Relaxed crystal structures

LiRu2O4 (Pnma), relaxed in r2SCAN:
{"group": "Pnma", "cell": {"a": 9.257, "b": 2.752, "c": 11.114}, "sites": [["Li", "4c", 0.2508, 0.25, 0.1061], ["Ru", "4c", 0.0602, 0.25, 0.3812], ["Ru", "4c", 0.0836, 0.25, 0.8931], ["O", "4c", 0.0931, 0.25, 0.5633], ["O", "4c", 0.2913, 0.25, 0.8401], ["O", "4c", 0.3828, 0.25, 0.5296], ["O", "4c", 0.4736, 0.25, 0.277]]}

AgRu2O4 (Pnma), relaxed in r2SCAN:
{"group": "Pnma", "cell": {"a": 9.407, "b": 2.94, "c": 11.169}, "sites": [["Ag", "4c", 0.2417, 0.25, 0.1601], ["Ru", "4c", 0.0618, 0.25, 0.3851], ["Ru", "4c", 0.0853, 0.25, 0.8967], ["O", "4c", 0.0792, 0.25, 0.5655], ["O", "4c", 0.293, 0.25, 0.8575], ["O", "4c", 0.3921, 0.25, 0.5226], ["O", "4c", 0.4736, 0.25, 0.2819]]}

RuRh3P3 (Pnma), relaxed in r2SCAN:
{"group": "Pnma", "cell": {"a": 11.713, "b": 3.308, "c": 10.037}, "sites": [["Rh", "4c", 0.0276, 0.25, 0.1166], ["Rh", "4c", 0.2695, 0.25, 0.5692], ["Ru", "4c", 0.0674, 0.25, 0.4017], ["Rh", "4c", 0.2985, 0.25, 0.2903], ["P", "4c", 0.3736, 0.25, 0.7604], ["P", "4c", 0.1259, 0.25, 0.9193], ["P", "4c", 0.3732, 0.25, 0.0763]]}

NaRhRuO4 (Pnma), relaxed in r2SCAN:
{"group": "Pnma", "cell": {"a": 9.09, "b": 3.088, "c": 10.627}, "sites": [["Na", "4c", 0.2395, 0.25, 0.1526], ["Ru", "4c", 0.0583, 0.25, 0.382], ["Rh", "4c", 0.0862, 0.25, 0.8996], ["O", "4c", 0.0809, 0.25, 0.5693], ["O", "4c", 0.3073, 0.25, 0.8498], ["O", "4c", 0.3837, 0.25, 0.5232], ["O", "4c", 0.47, 0.25, 0.2843]]}

Ru4Pt3 (Pnma), relaxed in r2SCAN:
{"group": "Pnma", "cell": {"a": 30.989, "b": 2.728, "c": 4.728}, "sites": [["Pt", "4c", 0.0389, 0.25, 0.0854], ["Pt", "4c", 0.4622, 0.25, 0.0822], ["Pt", "4c", 0.1127, 0.25, 0.75], ["Ru", "4c", 0.3867, 0.25, 0.7514], ["Ru", "4c", 0.1816, 0.25, 0.0861], ["Ru", "4c", 0.3169, 0.25, 0.0834], ["Ru", "4c", 0.2499, 0.25, 0.7511]]}

NiRu3Pt3 (Pnma), relaxed in r2SCAN:
{"group": "Pnma", "cell": {"a": 30.856, "b": 2.715, "c": 4.682}, "sites": [["Pt", "4c", 0.0398, 0.25, 0.0884], ["Pt", "4c", 0.4622, 0.25, 0.0856], ["Pt", "4c", 0.1121, 0.25, 0.7499], ["Ni", "4c", 0.3876, 0.25, 0.7515], ["Ru", "4c", 0.1827, 0.25, 0.0846], ["Ru", "4c", 0.3174, 0.25, 0.0805], ["Ru", "4c", 0.2501, 0.25, 0.7494]]}

NiRu3IrPt2 (Pnma), relaxed in r2SCAN:
{"group": "Pnma", "cell": {"a": 30.567, "b": 2.71, "c": 4.672}, "sites": [["Pt", "4c", 0.0401, 0.25, 0.0863], ["Pt", "4c", 0.4609, 0.25, 0.0841], ["Ir", "4c", 0.1129, 0.25, 0.7508], ["Ni", "4c", 0.3878, 0.25, 0.7549], ["Ru", "4c", 0.1815, 0.25, 0.4141], ["Ru", "4c", 0.3196, 0.25, 0.4261], ["Ru", "4c", 0.2498, 0.25, 0.7536]]}

Ru2Pt3Au2 (Pnma), relaxed in r2SCAN:
{"group": "Pnma", "cell": {"a": 32.453, "b": 2.772, "c": 4.791}, "sites": [["Au", "4c", 0.0392, 0.25, 0.0815], ["Au", "4c", 0.4611, 0.25, 0.082], ["Pt", "4c", 0.1149, 0.25, 0.7503], ["Pt", "4c", 0.3858, 0.25, 0.7477], ["Pt", "4c", 0.1847, 0.25, 0.4184], ["Ru", "4c", 0.3141, 0.25, 0.4185], ["Ru", "4c", 0.2491, 0.25, 0.0838]]}

Ru2IrPt2Au2 (Pnma), relaxed in r2SCAN:
{"group": "Pnma", "cell": {"a": 32.391, "b": 2.758, "c": 4.778}, "sites": [["Au", "4c", 0.0397, 0.25, 0.0811], ["Au", "4c", 0.4606, 0.25, 0.0813], ["Pt", "4c", 0.1159, 0.25, 0.7477], ["Pt", "4c", 0.3842, 0.25, 0.7469], ["Ir", "4c", 0.186, 0.25, 0.4137], ["Ru", "4c", 0.3138, 0.25, 0.4141], ["Ru", "4c", 0.25, 0.25, 0.0805]]}

Ru2IrPt2Au2 (I4/mmm), relaxed in r2SCAN:
{"group": "I4/mmm", "cell": {"a": 2.741, "c": 28.35}, "sites": [["Ir", "2a", 0, 0, 0], ["Ru", "4e", 0, 0, 0.4337], ["Pt", "4e", 0, 0, 0.1327], ["Au", "4e", 0, 0, 0.29]]}

Ru2IrPt2Au2 (Pnma), relaxed in r2SCAN:
{"group": "Pnma", "cell": {"a": 32.055, "b": 2.771, "c": 4.803}, "sites": [["Au", "4c", 0.0396, 0.25, 0.0815], ["Au", "4c", 0.4606, 0.25, 0.0818], ["Pt", "4c", 0.1159, 0.25, 0.7484], ["Pt", "4c", 0.3842, 0.25, 0.7472], ["Ir", "4c", 0.1857, 0.25, 0.4143], ["Ru", "4c", 0.3142, 0.25, 0.415], ["Ru", "4c", 0.2499, 0.25, 0.7478]]}
